Relaxed crystal structures

RbK2YV2O8 (P-3m1), relaxed in r2SCAN:
{"group": "P-3m1", "cell": {"a": 5.938, "c": 7.628}, "sites": [["Rb", "1a", 0, 0, 0], ["K", "2d", "1/3", "2/3", 0.3107], ["Y", "1b", 0, 0, 0.5], ["V", "2d", "1/3", "2/3", 0.755], ["O", "2d", "1/3", "2/3", 0.9711], ["O", "6i", 0.1756, 0.8244, 0.6748]]}

LuYTaVO8 (C2), relaxed in r2SCAN:
{"group": "I2", "cell": {"a": 5.178, "b": 11.001, "c": 4.998, "beta": 92.24}, "sites": [["Ta", "2a", 0, 0.988, 0], ["V", "2b", 0, 0.7591, 0.5], ["Lu", "2a", 0, 0.5045, 0], ["Y", "2b", 0, 0.2506, 0.5], ["O", "4c", 0.277, 0.9165, 0.8201], ["O", "4c", 0.1594, 0.0849, 0.2638], ["O", "4c", 0.2252, 0.8405, 0.3175], ["O", "4c", 0.1553, 0.6705, 0.7363]]}

PbYVWO8 (I-4), relaxed in r2SCAN:
{"group": "I-4", "cell": {"a": 5.236, "c": 11.562}, "sites": [["W", "2a", 0, 0, 0], ["V", "2d", 0, 0.5, 0.75], ["Pb", "2b", 0, 0, 0.5], ["Y", "2c", 0, 0.5, 0.25], ["O", "8g", 0.1267, 0.7454, 0.0855], ["O", "8g", 0.1622, 0.2684, 0.6733]]}

LuYTaVO8 (I-4), relaxed in r2SCAN:
{"group": "I-4", "cell": {"a": 5.09, "c": 11.014}, "sites": [["Y", "2a", 0, 0, 0], ["Lu", "2c", 0, 0.5, 0.25], ["Ta", "2d", 0, 0.5, 0.75], ["V", "2b", 0, 0, 0.5], ["O", "8g", 0.1649, 0.2329, 0.4149], ["O", "8g", 0.1676, 0.7713, 0.8344]]}

LuYTaVO8 (P2), relaxed in r2SCAN:
{"group": "P2", "cell": {"a": 4.992, "b": 5.399, "c": 5.213, "beta": 95.83}, "sites": [["Ta", "1c", 0.5, 0.305, 0], ["V", "1d", 0.5, 0.7057, 0.5], ["Y", "1a", 0, 0.7588, 0], ["Lu", "1b", 0, 0.2444, 0.5], ["O", "2e", 0.2471, 0.4331, 0.232], ["O", "2e", 0.2439, 0.0854, 0.8417], ["O", "2e", 0.2835, 0.5691, 0.73], ["O", "2e", 0.2703, 0.9063, 0.3552]]}
